Relaxed structures from a DFT study of the (210) twin boundary in monoclinic ZrO2

They can include metastable forms and reference structures, such as a clean host or a free molecule. Learned potentials proposed many of the starting structures, and made any amorphous part.

One form of the boundary (112 O and 56 Zr atoms), relaxed in r2SCAN:
168
Lattice="5.3304 0 0 -0.8422 11.6212 0 -2.2032 -2.5878 32.6447" pbc="T T T"
O 3.1 4.854 0.099
Zr 0.475 8.575 0.226
O 4.414 10.358 0.31
O 0.433 4.14 0.449
O 1.742 10.301 0.369
Zr 1.349 0.298 1.141
Zr 3.128 6.624 1.169
O 4.044 2.83 1.85
O 1.904 8.226 1.923
O 4.571 8.167 1.94
Zr 3.196 9.977 2.062
O 1.386 2.09 2.213
O 3.115 0.172 2.368
Zr 0.461 3.893 2.486
O 1.729 5.608 2.657
O 4.383 5.676 2.651
O -0.42 11.072 2.726
Zr 3.164 1.921 3.439
Zr 0.504 7.233 3.421
O 3.238 9.683 4.094
O 1.912 3.562 4.232
O 4.597 3.514 4.286
Zr 3.142 5.283 4.381
O 0.547 9.033 4.373
O 2.216 7.061 4.694
O 1.749 0.918 4.868
O 4.445 0.989 4.882
Zr -0.414 10.778 4.857
O -0.508 6.383 5.054
Zr 0.628 2.478 5.592
Zr 2.212 8.964 5.7
O 1.075 10.554 6.412
O 3.652 10.529 6.501
Zr 3.194 0.519 6.642
O 3.098 4.978 6.564
O 2.245 2.393 6.875
O 0.621 7.918 6.908
Zr -0.869 6.51 7.05
O -0.55 2.035 7.173
O 3.12 8.014 7.323
O 0.14 4.649 7.499
Zr 3.709 3.475 7.935
Zr 1.46 7.984 8.671
O 3.348 0.434 8.813
O 0.738 0.634 9.092
O -0.116 6.663 9.164
O 2.52 6.328 9.263
O 2.227 3.123 9.437
Zr 1.065 4.783 9.369
Zr -0.525 -0.718 9.717
O 0.062 9.188 9.792
O -0.635 3.773 9.885
O 2.732 9.133 9.891
Zr 2.044 1.238 10.379
Zr 3.926 7.494 10.644
O 3.358 -0.297 11.299
O 1.117 5.035 11.388
O 0.677 -0.355 11.455
Zr 1.232 9.552 11.577
O 3.849 5.797 11.748
O 2.079 7.673 11.811
O 0.788 2.182 12.014
Zr -0.624 3.938 11.982
O 3.455 2.244 12.077
O -0.54 8.456 12.205
Zr -0.635 0.647 12.842
Zr 2.064 5.928 12.956
O 1.193 9.732 13.604
O 3.291 4.291 13.688
O 0.625 4.352 13.746
Zr 2.018 2.567 13.769
O -1.489 10.489 13.94
O 2.935 0.757 14.094
Zr -0.59 8.678 14.266
O 0.794 6.884 14.377
O 3.459 6.96 14.408
O 0.261 1.527 14.46
Zr 2.933 -0.98 15.206
Zr -0.633 5.332 15.172
O 2.034 2.786 15.858
O 3.306 9.014 15.973
O 0.642 9.077 15.998
Zr 2.019 7.279 16.13
O -0.629 3.581 16.263
O 2.914 5.453 16.382
Zr 0.267 1.754 16.514
O 1.643 -0.044 16.647
O -1.021 0.02 16.672
O 0.251 6.248 16.786
Zr -0.648 10.013 17.439
Zr 2.918 3.701 17.472
O -1.174 2.074 18.237
O 2.024 7.507 18.185
O 1.492 2.15 18.268
Zr 2.875 0.356 18.378
O -0.65 8.277 18.551
O 3.774 -1.455 18.705
O 1.66 4.682 18.899
Zr 0.267 6.467 18.875
O 1.092 -0.698 19.041
O -1.006 4.742 18.957
Zr 0.221 3.106 19.689
Zr 2.92 8.386 19.802
O 2.825 0.577 20.44
O -1.17 6.789 20.568
O 1.497 6.852 20.63
Zr 2.909 5.096 20.662
O 0.206 1.361 20.834
O -1.564 3.237 20.896
Zr 1.053 -0.518 21.067
O 1.608 9.389 21.19
O 1.168 3.998 21.257
O -1.073 9.331 21.345
Zr -1.64 1.539 22.001
Zr 0.241 7.796 22.266
O -0.447 -0.1 22.754
O 2.92 5.26 22.759
O 2.223 -0.154 22.853
Zr 2.811 9.751 22.927
O 0.058 5.911 23.208
Zr 1.22 4.25 23.276
O -0.235 2.706 23.381
O 2.402 2.37 23.48
O 1.547 8.4 23.553
O -1.063 8.599 23.832
Zr 0.826 1.05 23.974
Zr -1.424 5.559 24.71
O 2.145 4.385 25.146
O -0.835 1.019 25.322
O 2.835 6.998 25.472
Zr 3.154 2.523 25.595
O 1.664 1.116 25.737
O 0.04 6.64 25.769
Zr -0.909 8.515 26.002
O -1.367 -1.495 26.143
O -0.813 4.056 26.08
O 1.21 -1.521 26.233
Zr 0.073 0.07 26.945
Zr 1.657 6.555 27.053
O 2.793 2.651 27.59
Zr 2.699 -1.744 27.787
O -2.16 8.045 27.763
O 0.536 8.116 27.777
O 0.069 1.972 27.95
O 1.738 0.001 28.272
Zr -0.857 3.751 28.264
O -2.312 5.519 28.358
O 0.373 5.471 28.413
O -0.952 -0.649 28.551
Zr 1.781 1.8 29.223
Zr -0.879 7.113 29.206
O 2.705 -2.039 29.919
O -2.098 3.357 29.993
O 0.556 3.426 29.988
Zr 1.824 5.14 30.159
O -0.83 8.862 30.276
O 0.899 6.944 30.432
Zr -0.911 -0.944 30.582
O 0.381 0.807 30.721
O -2.286 0.866 30.704
O -1.759 6.204 30.795
Zr -0.843 2.41 31.476
Zr 0.936 8.736 31.504
O 1.852 4.894 32.195
O -2.129 -1.325 32.335
O 0.543 -1.268 32.276
Zr 1.81 0.458 32.419
O -0.815 4.18 32.545

One form of the boundary (112 O and 56 Zr atoms), relaxed in r2SCAN:
168
Lattice="5.3304 0 0 -0.8422 11.6212 0 0.6696 -3.5651 32.3104" pbc="T T T"
O 0.483 4.881 0.053
Zr 3.132 8.586 0.181
O 4.418 10.302 0.347
O 1.755 10.373 0.32
O 3.146 4.057 0.47
Zr 4.027 0.301 1.121
Zr 0.479 6.629 1.141
O 1.338 2.839 1.878
O 1.912 8.175 1.939
O 4.574 8.249 1.908
Zr 0.523 9.971 2.07
O 4.004 2.028 2.253
O 0.467 0.176 2.352
Zr 3.132 3.864 2.533
O 4.429 5.589 2.606
O 1.761 5.664 2.573
O 2.301 11.004 2.737
Zr 3.218 7.239 3.355
Zr 0.445 1.907 3.494
O 0.515 9.761 4.116
O 4.554 3.563 4.221
O 1.89 3.458 4.294
Zr 0.522 5.249 4.285
O 3.174 8.953 4.496
O -0.302 7.106 4.56
Zr 2.268 10.794 4.783
O 1.718 0.927 4.885
O 2.403 6.186 4.945
O 4.381 0.893 5.006
Zr -0.346 8.81 5.743
Zr 3.116 2.474 5.775
O 0.525 5.114 6.361
O 1.017 10.398 6.568
O 3.714 10.413 6.551
Zr 0.522 0.632 6.76
O 4.948 2.456 6.884
Zr 2.335 6.256 6.949
O 1.111 7.927 6.973
O 3.649 7.803 7.111
O 3.116 4.251 7.164
O 2.152 1.668 7.27
Zr 2.4 9.323 7.806
Zr -0.178 4.184 7.961
O 1.272 5.753 8.782
O 5.367 0.25 8.852
O 2.784 -0.598 9.026
O 4.043 5.656 9.034
O 3.717 2.537 9.4
Zr 2.587 4.157 9.392
O 1.299 8.58 9.574
O 3.992 8.795 9.605
O 0.793 3.347 9.704
Zr 0.042 10.343 9.807
Zr -0.092 6.957 10.199
Zr 3.628 0.777 10.284
O 4.77 -0.812 11.267
O 2.648 4.459 11.319
Zr 2.605 8.957 11.329
O 2.086 -0.862 11.422
O 0.014 5.332 11.519
O 3.547 7.143 11.54
O 2.237 1.679 11.845
O 4.901 1.755 11.924
Zr 0.804 3.471 11.861
O 0.848 7.935 11.956
Zr 0.802 0.154 12.743
Zr 3.574 5.495 12.802
O 2.672 9.171 13.39
O 4.741 3.817 13.51
Zr 3.443 2.088 13.612
O 2.058 3.855 13.609
O -0.026 10.016 13.831
O 4.34 0.265 13.951
Zr 0.865 8.191 14.019
O 2.258 6.396 14.195
O 4.926 6.469 14.226
O 1.684 1.078 14.318
Zr 4.357 -1.489 15.044
Zr 0.826 4.84 15.025
O 3.465 2.294 15.695
O 4.749 8.516 15.803
O 2.082 8.594 15.808
Zr 3.468 6.81 15.942
O 0.81 3.093 16.123
O 4.348 4.963 16.188
Zr 1.69 1.246 16.368
O 0.409 -0.46 16.508
O 3.076 -0.538 16.502
O 1.692 5.762 16.616
Zr 4.332 3.217 17.285
Zr 0.801 9.545 17.267
O 3.474 6.979 17.993
O 0.232 1.587 18.085
O 2.9 1.66 18.116
Zr 4.293 -0.135 18.292
O 0.817 7.791 18.359
O 5.184 -1.96 18.479
O 3.1 4.201 18.701
Zr 1.715 5.969 18.698
O 0.417 4.24 18.801
O 2.486 -1.115 18.92
Zr 1.584 2.561 19.509
Zr 4.356 7.902 19.568
O 4.31 0.121 20.354
Zr 4.354 4.585 20.449
O 0.257 6.301 20.386
O 2.921 6.377 20.465
O 1.611 0.913 20.77
O 5.144 2.724 20.792
O 3.071 8.918 20.889
Zr 2.553 -0.901 20.981
O 2.51 3.598 20.991
O 0.388 8.868 21.044
Zr 1.53 7.279 22.026
Zr 5.25 1.099 22.112
Zr 5.116 -2.287 22.503
O 4.365 4.709 22.607
O 1.166 -0.739 22.705
O 3.859 -0.524 22.737
Zr 2.571 3.899 22.919
O 1.441 5.519 22.91
O 1.115 2.4 23.276
O 2.374 8.654 23.285
O 3.886 2.303 23.528
O -0.209 7.806 23.459
Zr 5.336 3.872 24.349
Zr 2.757 -1.267 24.504
O 3.005 6.388 25.04
O 2.041 3.805 25.147
O 1.509 0.253 25.199
O 4.047 0.129 25.338
Zr 2.823 1.8 25.361
O 0.21 5.6 25.426
Zr 4.636 7.424 25.55
O 4.141 -2.342 25.742
O 1.444 -2.357 25.759
O 4.633 2.942 25.95
Zr 2.042 5.582 26.535
Zr 5.504 -0.754 26.567
O 0.777 7.164 27.305
O 2.755 1.87 27.366
O 3.44 7.129 27.426
Zr 2.89 -2.738 27.528
O 1.983 -0.897 27.814
O 5.46 0.95 27.75
Zr 4.636 2.807 28.025
O 3.268 4.598 28.016
O 0.604 4.493 28.089
O 4.643 -1.705 28.194
Zr 4.713 6.15 28.817
Zr 1.939 0.817 28.955
O 2.857 -2.948 29.573
O 3.397 2.392 29.738
O 0.729 2.467 29.704
Zr 2.026 4.193 29.778
O 4.691 7.88 29.959
O 1.154 6.029 30.058
Zr 4.635 -1.915 30.24
O 0.584 -0.193 30.403
O 3.246 -0.119 30.372
O 3.82 5.218 30.433
Zr 4.679 1.427 31.169
Zr 1.13 7.755 31.189
O 2.012 3.999 31.84
O 3.402 -2.317 31.99
O 0.739 -2.246 31.963
Zr 2.026 -0.53 32.129
O 4.675 3.175 32.257

One form of the boundary (112 O and 56 Zr atoms), relaxed in r2SCAN:
168
Lattice="5.3304 0 0 -0.8422 11.6212 0 -0.4383 5.5784 32.2365" pbc="T T T"
Zr 3.555 3.162 0.005
O 3.586 11.014 0.705
O 4.984 4.71 0.803
O 2.323 4.776 0.768
Zr 3.603 6.501 0.955
O 0.926 10.203 1.104
O 2.718 8.345 1.215
Zr 0.887 0.411 1.365
O 4.843 2.204 1.44
O 2.184 2.121 1.464
O 0.049 7.549 1.608
Zr 0.96 3.76 2.223
Zr 2.705 10.087 2.316
O 3.583 6.309 2.994
O 4.15 11.617 3.123
O 1.475 11.716 3.088
Zr 3.615 1.799 3.176
O 0.923 5.494 3.341
O 2.742 3.629 3.438
Zr 0.043 7.308 3.651
O 0.144 2.744 3.824
O 1.322 9.047 3.802
O 3.995 9.131 3.774
Zr 2.684 5.335 4.635
Zr 0.092 10.675 4.602
O 3.629 1.62 5.243
O 4.095 6.938 5.394
O 1.454 6.99 5.43
Zr 2.785 8.725 5.463
O 4.134 4.383 5.739
O 1.944 10.584 5.72
O 0.067 12.399 5.824
Zr 0.084 2.751 5.852
O 1.282 4.453 6.013
O 4.603 9.731 6.206
Zr -0.064 5.841 6.748
Zr 1.964 12.313 6.804
O 2.943 8.451 7.521
O 4.17 2.335 7.737
O 1.563 2.371 7.673
O 0.32 7.702 7.862
O 3.515 5.296 8.034
O 3.275 11.249 8.193
Zr 4.63 9.401 8.315
O 0.674 11.09 8.317
O 1.014 5.251 8.611
Zr 2.286 6.958 8.633
Zr -0.63 12.681 8.708
Zr 2.706 3.664 8.893
O 3.898 6.871 9.991
O 3.157 9.374 10.133
Zr 2.074 11.139 10.151
O 0.766 13.109 10.169
O 1.315 7.361 10.326
O 3.495 12.77 10.301
O 4.238 3.945 10.589
O 1.623 4.023 10.721
Zr 0.189 5.66 10.7
O 0.376 10.187 10.773
Zr 0.244 2.327 11.558
Zr 2.96 7.743 11.612
O 2.189 11.318 12.231
O 1.551 6.061 12.406
O 4.222 6.052 12.364
Zr 2.884 4.295 12.486
O -0.495 12.274 12.718
O 3.8 2.483 12.771
Zr 0.329 10.397 12.776
O 1.651 8.609 13.042
O 4.329 8.678 12.96
O 1.125 3.323 13.145
Zr 0.257 7.051 13.837
Zr 2.974 12.335 13.854
O 2.931 4.526 14.541
O 4.198 10.714 14.611
O 1.535 10.809 14.64
Zr 2.906 9.041 14.764
O 0.268 5.331 14.946
O 3.803 7.199 15.02
Zr 1.143 3.488 15.211
O 1.681 13.31 15.288
O -0.984 13.379 15.336
O 1.135 7.978 15.435
Zr 0.249 11.743 16.066
Zr 3.801 5.456 16.17
O 2.915 9.222 16.802
O 5.034 3.82 16.9
O 2.369 3.89 16.948
Zr 2.907 13.712 17.026
O 0.247 10.001 17.216
O 3.782 11.869 17.29
Zr 1.144 8.159 17.472
O 2.515 6.391 17.597
O -0.148 6.486 17.626
O 1.119 12.673 17.696
Zr 1.076 4.865 18.382
Zr 3.793 10.149 18.4
O 2.924 13.876 19.092
O 2.399 8.591 19.194
O -0.279 8.521 19.277
O 4.545 4.926 19.518
Zr 3.721 6.803 19.46
O 0.249 14.716 19.466
O 2.499 11.138 19.831
Zr 1.166 12.904 19.75
O -0.172 11.148 19.872
O 1.861 5.881 20.006
Zr 1.09 9.456 20.624
Zr 3.806 14.872 20.679
O 3.674 7.013 21.464
Zr 3.861 11.539 21.537
O 2.426 13.176 21.516
O -0.188 13.254 21.648
O 0.555 4.43 21.936
O 2.735 9.838 21.91
O 3.284 4.09 22.068
Zr 1.975 6.061 22.086
O 0.893 7.826 22.104
O 0.152 10.329 22.245
Zr 1.344 13.535 23.343
Zr 4.68 4.518 23.529
Zr 1.764 10.242 23.603
O 3.036 11.949 23.625
O 3.376 6.11 23.919
Zr -0.58 7.798 23.921
O 0.775 5.951 24.044
O 0.535 11.904 24.203
O 3.73 9.497 24.374
O -0.12 14.864 24.499
O 2.487 14.829 24.564
O 1.106 8.749 24.715
Zr 2.086 4.887 25.432
Zr 4.114 11.359 25.489
O -0.553 7.468 26.03
O 2.768 12.747 26.223
O 3.983 4.801 26.412
Zr 3.966 14.449 26.384
O 2.106 6.616 26.517
O -0.084 12.816 26.497
Zr 1.265 8.474 26.774
O 2.596 10.21 26.806
O -0.045 10.262 26.843
O 0.421 15.58 26.994
Zr 3.958 6.525 27.635
Zr 1.366 11.865 27.601
O 2.728 8.153 28.434
O 3.906 14.455 28.412
O 0.055 8.069 28.462
Zr 4.007 9.891 28.585
O 1.308 13.571 28.799
O 3.127 11.705 28.895
O 2.575 5.483 29.148
O -0.1 5.583 29.113
Zr 0.434 15.401 29.061
O 0.467 10.891 29.243
Zr 1.345 7.112 29.921
Zr 3.09 13.439 30.014
O 4.001 9.651 30.628
O -0.793 14.995 30.796
O 1.866 15.078 30.772
Zr 3.163 16.788 30.872
O 1.332 8.855 31.021
O 3.124 6.996 31.132
Zr 0.447 10.699 31.282
O -0.934 12.49 31.433
O 0.464 6.185 31.531
O 1.727 12.424 31.468
Zr 0.495 14.038 32.231
